Relaxed structures: amorphous Co58Fe22Y20

A learned potential made each cell by melting and quenching, and DFT then relaxed it at 0 K.

A cell of the glass, with its volume free (Co58Fe22Y20), relaxed in r2SCAN:
100
Lattice="11.4358 0 0 0 11.4358 0 0 0 11.4358" pbc="T T T"
Y 7.381 9.356 0.057
Co 4.836 2.635 0.196
Co 0.678 7.919 0.449
Fe 8.091 6.551 0.664
Co 2.983 3.487 1.174
Co 9.059 4.263 1.247
Y 7.027 1.45 1.34
Fe 3.871 0.561 1.368
Y 4.006 8.033 1.417
Co 1.719 1.548 1.633
Co 9.926 1.806 1.681
Co 10.48 6.574 1.714
Y 5.951 4.821 1.844
Co 5.438 10.327 1.791
Co 9.421 10.997 1.908
Y 0.37 4.014 2.099
Co 9.119 8.562 2.126
Co 1.398 6.61 2.238
Y 0.683 10.293 2.21
Co 6.678 7.74 2.321
Fe 4.288 2.494 2.819
Co 3.198 5.154 2.938
Co 8.59 5.862 2.891
Co 7.482 10 2.942
Co 3.394 10.314 3.129
Fe 8.625 3.197 3.172
Co 5.574 0.277 3.632
Co 2.63 0.906 3.846
Fe 8.262 0.705 3.868
Co 6.435 2.561 3.899
Fe 5.451 9.1 3.948
Fe 5.346 6.495 4.044
Y 10.988 7.846 4.097
Y 11.111 1.476 4.283
Co 1.493 5.424 4.425
Co 7.219 4.786 4.526
Co 9.653 10.331 4.519
Co 2.38 3.241 4.557
Co 4.649 4.274 4.631
Y 2.745 7.961 4.669
Y 10.242 4.828 4.95
Fe 1.37 10.669 5.043
Y 7.819 7.522 5.14
Co 4.405 1.913 5.174
Co 7.216 10.245 5.241
Co 8.473 2.605 5.379
Co 6.648 0.891 5.76
Co 5.143 7.897 5.985
Y 4.125 10.815 6.001
Fe 6.232 3.252 6.135
Co 3.079 5.375 6.237
Fe 8.893 0.338 6.45
Co 1.853 1.496 6.381
Co 0.788 6.535 6.423
Co 0.37 9.127 6.441
Co 1.117 3.776 6.537
Fe 5.54 5.632 6.573
Co 11.193 0.063 6.781
Co 8.192 4.613 6.8
Co 10.018 7.261 6.779
Fe 10.389 2.593 6.922
Fe 3.817 3.195 6.952
Co 9.413 9.501 6.99
Co 7.879 2.158 7.59
Fe 10.586 5.201 7.741
Fe 1.708 10.592 7.712
Co 5.618 1.483 7.764
Y 6.531 9.38 7.792
Y 3.27 7.908 8.135
Co 3.257 0.923 8.287
Co 1.547 5.386 8.293
Fe 6.437 4.022 8.452
Co 3.916 4.999 8.475
Co 0.898 1.23 8.809
Co 5.482 6.658 8.775
Co 7.975 11.347 8.81
Co 9.803 1.477 8.89
Fe 2.247 3.199 8.874
Co 8.951 3.804 8.896
Y 8.124 6.631 8.934
Co 11.322 3.343 8.984
Y 0.108 8.006 8.966
Fe 10.831 10.85 9.039
Co 9.097 9.372 9.345
Co 4.535 2.763 9.359
Co 7.33 2.084 9.867
Y 5.252 0.073 10.199
Fe 5.282 4.754 10.439
Y 2.079 10.395 10.644
Y 10.669 5.368 10.709
Co 2.839 1.643 10.773
Fe 7.627 4.251 10.839
Fe 8.996 0.386 10.854
Co 9.636 2.727 10.981
Co 1.096 3.105 10.967
Y 2.582 5.664 10.989
Co 6.015 6.852 11.043
Fe 0.008 1.012 11.234
Co 9.787 7.985 11.264
Co 10.56 10.11 11.325

A cell of the glass, with its volume free (Co58Fe22Y20), relaxed in r2SCAN:
100
Lattice="11.4504 0 0 0 11.4504 0 0 0 11.4504" pbc="T T T"
Co 10.978 0.388 0.128
Co 7.046 9.912 0.125
Co 7.359 2.374 0.349
Co 9.219 6.268 0.265
Fe 5.433 3.591 0.524
Co 5.279 8.256 0.715
Fe 2.879 9.299 0.997
Y 2.383 0.767 1.083
Fe 0.425 9.926 1.134
Co 8.184 8.135 1.201
Fe 3.431 6.745 1.316
Co 4.979 10.567 1.32
Co 9.041 3.866 1.443
Fe 10.53 7.781 1.519
Co 7.014 0.319 1.594
Co 9.141 1.338 1.581
Fe 11.213 2.301 1.673
Y 0.619 5.168 1.758
Fe 9.247 10.219 1.779
Co 5.154 1.664 1.988
Y 6.602 5.904 2.038
Fe 1.43 7.892 2.338
Y 3.573 3.854 2.572
Co 9.427 5.846 2.678
Fe 7.222 2.707 2.753
Co 10.896 0.125 2.887
Fe 3.695 8.659 3.018
Y 6.599 9.426 3.206
Co 1.685 10.352 3.154
Co 4.043 11.239 3.267
Co 11.086 9.202 3.362
Fe 8.32 0.495 3.573
Co 9.86 2.657 3.566
Fe 9 7.895 3.62
Co 2.331 6.192 3.735
Co 11.224 6.827 3.985
Fe 8.314 4.351 4.146
Co 6.039 1.006 4.177
Y 1.152 1.84 4.312
Co 11.233 4.522 4.549
Co 1.559 8.4 4.611
Co 9.32 10.047 4.571
Co 7.172 6.546 4.675
Fe 3.85 1.416 4.95
Co 2.632 4.315 5.078
Fe 2.974 10.298 5.136
Co 9.924 0.818 5.23
Co 7.886 2.232 5.247
Y 5.631 4.076 5.385
Y 4.323 7.437 5.398
Co 5.331 10.426 5.393
Fe 0.319 10.647 5.394
Co 7.615 8.576 5.62
Co 10.615 8.495 5.709
Co 10.041 3.125 5.92
Co 7.708 11.116 5.869
Y 9.208 6.047 6.259
Co 2.101 0.414 6.591
Co 0.902 3.385 6.595
Y 1.115 6.241 6.582
Co 3.094 2.635 6.827
Co 1.354 9.012 6.791
Y 5.823 1.16 7.126
Fe 11.367 1.244 7.062
Co 3.433 4.945 7.11
Co 9.911 10.554 7.18
Co 8.876 1.415 7.325
Co 6.386 9.574 7.348
Co 7.77 3.551 7.37
Co 8.515 8.716 7.775
Y 6.237 6.754 7.989
Co 10.835 7.995 8.029
Y 3.617 9.969 8.015
Co 3.412 7.005 8.133
Fe 0.526 10.529 8.309
Y 10.491 3.796 8.584
Fe 7.869 10.971 8.721
Y 4.832 3.774 9.014
Co 8.959 6.81 9.088
Co 1.443 8.163 9.129
Fe 10.209 0.675 9.23
Y 1.886 1.542 9.247
Co 7.91 1.915 9.352
Co 6.013 9.26 9.607
Y 2.102 5.356 9.982
Co 11.053 6.695 10.146
Y 7.722 4.573 10.281
Fe 3.736 7.869 10.347
Y 9.882 9.276 10.396
Co 1.685 10.069 10.449
Y 5.459 0.898 10.575
Co 7.066 7.409 10.681
Co 4.078 10.139 10.702
Co 8.453 0.254 11.028
Fe 9.786 2.371 10.978
Co 10.604 4.515 11.148
Co 4.961 5.792 11.131
Co 0.918 3.022 11.288
Co 3.233 3.201 11.35
Co 1.241 7.799 11.444

A cell of the glass, with its volume free (Co58Fe22Y20), relaxed in r2SCAN:
100
Lattice="11.4757 0 0 0 11.4757 0 0 0 11.4757" pbc="T T T"
Fe 3.493 0.453 0.126
Co 7.748 6.758 0.063
Co 4.77 3.263 0.216
Y 6.579 0.868 0.491
Co 7.146 9.301 0.486
Co 2.916 7.797 0.554
Fe 1.052 0.815 0.763
Fe 5.917 5.617 0.931
Fe 8.91 10.673 0.946
Co 1.972 9.914 1.166
Co 0.644 7.865 1.284
Co 11.15 10.483 1.286
Y 11.104 4.691 1.508
Co 9.437 6.684 1.68
Co 2.224 5.828 1.844
Co 4.299 1.787 2.049
Fe 7.949 4.892 1.96
Y 4.701 9.986 1.98
Co 6.311 3.248 2.067
Co 4.133 4.431 2.117
Y 9.168 1.914 2.175
Co 4.429 6.908 2.223
Co 2.407 0.24 2.528
Co 10.336 8.543 2.535
Co 7.434 10.75 2.826
Y 7.242 7.899 2.882
Co 2.499 8.141 2.877
Fe 0.053 0.616 3.028
Y 1.948 2.971 3.058
Co 6.245 1.1 3.441
Co 6.123 5.321 3.446
Fe 0.578 6.771 3.446
Co 0.757 9.769 3.465
Co 9.59 10.497 3.457
Co 7.455 3.076 4.093
Fe 4.93 3.194 4.143
Co 3.95 0.922 4.241
Co 4.437 8.304 4.313
Y 9.299 5.328 4.382
Fe 3.036 10.266 4.484
Co 10.429 2.376 4.636
Co 8.45 0.954 4.685
Y 3.419 5.664 4.743
Fe 5.786 10.215 4.65
Fe 1.534 0.714 4.901
Co 0.462 4.2 5.06
Co 1.946 8.234 5.144
Co 10.716 0.122 5.194
Co 8.032 10.116 5.258
Co 6.566 4.724 5.644
Y 10.406 8.505 5.554
Fe 3.051 2.661 5.769
Co 0.79 6.364 5.799
Y 5.807 1.122 6.325
Y 6.472 7.682 6.339
Co 1.211 10.194 6.253
Co 4.275 9.903 6.501
Co 3.5 7.75 6.845
Fe 2.906 0.365 6.868
Y 8.613 3.139 6.928
Co 4.726 3.904 6.859
Co 10.774 5.036 6.877
Co 8.713 6.004 7.078
Y 0.522 2.291 7.186
Fe 1.267 7.969 7.529
Y 9.171 11.316 7.492
Co 4.646 6.048 7.698
Co 6.656 10.108 7.886
Y 2.099 5.145 8.04
Fe 6.73 5.061 7.984
Fe 8.792 8.501 7.977
Co 3.508 2.344 8.15
Co 10.692 7.057 8.059
Co 0.608 11.337 8.185
Co 6.156 2.79 8.412
Co 11.117 9.409 8.404
Fe 2.51 9.76 8.408
Fe 4.868 8.739 8.669
Co 4.446 11.246 8.669
Co 6.786 0.729 9.114
Co 8.246 6.466 9.259
Co 2.286 0.593 9.514
Co 4.643 4.307 9.53
Y 10.529 4.978 9.716
Fe 3.376 7.177 9.66
Fe 7.089 8.419 9.69
Co 5.771 6.387 9.817
Co 1.177 7.942 9.923
Co 4.732 1.711 10.007
Co 8.116 10.534 10.059
Y 10.328 0.975 10.395
Co 5.671 10.306 10.41
Y 7.402 3.877 10.644
Fe 3.441 9.611 10.639
Fe 0.978 10.27 10.566
Y 2.147 3.134 10.883
Y 9.964 8.387 10.862
Co 1.418 6.051 11.111
Co 3.77 5.571 11.428
Co 5.278 7.907 11.462

A cell of the glass, with its volume free (Co58Fe22Y20), relaxed in r2SCAN:
100
Lattice="11.4087 0 0 0 11.4087 0 0 0 11.4087" pbc="T T T"
Co 6.866 9.402 0.009
Co 5.216 11.176 0.047
Y 9.015 7.286 0.267
Co 3.224 6.727 0.432
Fe 0.565 11.06 0.414
Y 3.643 2.15 0.459
Co 2.045 4.348 0.654
Co 10.843 8.999 0.697
Co 7.769 0.126 0.918
Co 0.848 2.288 1.013
Fe 10.01 1.333 1.144
Y 5.857 6.887 1.118
Co 8.071 2.684 1.177
Co 5.93 3.866 1.162
Co 3.067 10.452 1.258
Fe 6.081 1.385 1.927
Fe 8.051 5.028 1.939
Co 8.303 9.346 1.917
Y 0.8 6.432 1.978
Co 3.822 5.166 2.145
Co 1.112 9.44 2.23
Co 10.302 10.781 2.213
Co 3.232 8.118 2.325
Co 1.462 0.477 2.446
Co 3.88 0.813 2.722
Y 5.592 9.846 2.77
Fe 10.283 8.546 2.99
Co 4.885 3.046 3.111
Y 10.187 3.631 3.167
Co 7.241 3.029 3.327
Co 6.081 5.096 3.291
Co 11.128 1.341 3.545
Y 2.116 3.31 3.504
Co 9.628 6.335 3.519
Fe 7.534 7.437 3.517
Y 8.347 0.56 3.787
Co 4.864 7.007 3.796
Co 2.762 10.283 3.767
Co 1.304 8.098 4.129
Co 2.738 6.309 4.313
Fe 8.097 5.002 4.541
Co 8.682 9.227 4.696
Co 2.082 0.818 4.823
Fe 4.276 4.567 4.856
Co 3.616 8.623 4.987
Y 0.003 10.473 4.962
Y 4.966 1.068 5.129
Fe 0.63 5.724 5.165
Co 10.658 7.69 5.201
Co 6.026 8.351 5.27
Fe 6.386 3.567 5.508
Co 8.754 2.863 5.59
Fe 6.225 6.019 5.579
Fe 9.941 5.128 6.015
Fe 8.337 7.334 6.052
Y 0.071 2.583 6.245
Co 2.388 4.626 6.339
Fe 2.935 10.625 6.372
Co 9.426 0.511 6.533
Co 2.818 2.185 6.456
Fe 4.163 6.576 6.473
Y 7.116 10.324 6.876
Co 4.564 3.647 7.146
Co 7.829 5.128 7.118
Y 1.711 7.861 7.12
Co 4.536 9.015 7.12
Fe 9.777 9.348 7.173
Co 10.506 7.052 7.431
Co 6.475 7.584 7.591
Fe 0.587 5.198 7.888
Y 7.446 2.305 7.965
Fe 5.705 5.463 8.259
Co 9.779 4.511 8.358
Co 3.258 5.331 8.41
Y 0.733 11.106 8.37
Y 4.505 0.72 8.614
Co 10.132 2.229 8.723
Co 8.546 6.834 8.675
Co 9.332 11.277 8.796
Co 3.346 9.772 8.943
Y 1.986 2.961 9.161
Fe 4.11 7.351 9.301
Fe 8.08 9.103 9.318
Co 5.646 9.466 9.311
Co 10.409 8.825 9.436
Co 5.069 3.306 9.454
Co 10.907 6.453 9.626
Co 6.382 7.303 9.92
Co 7.147 11.293 9.927
Fe 1.778 5.716 10.197
Y 7.476 4.592 10.341
Co 11.351 1.357 10.459
Co 8.784 1.55 10.501
Co 2.569 11.199 10.555
Fe 4.278 5.049 10.661
Y 1.574 8.513 10.682
Co 6.35 1.916 10.861
Co 9.409 10.46 11.026
Y 10.636 4.032 11.084
Co 4.315 8.971 11.309
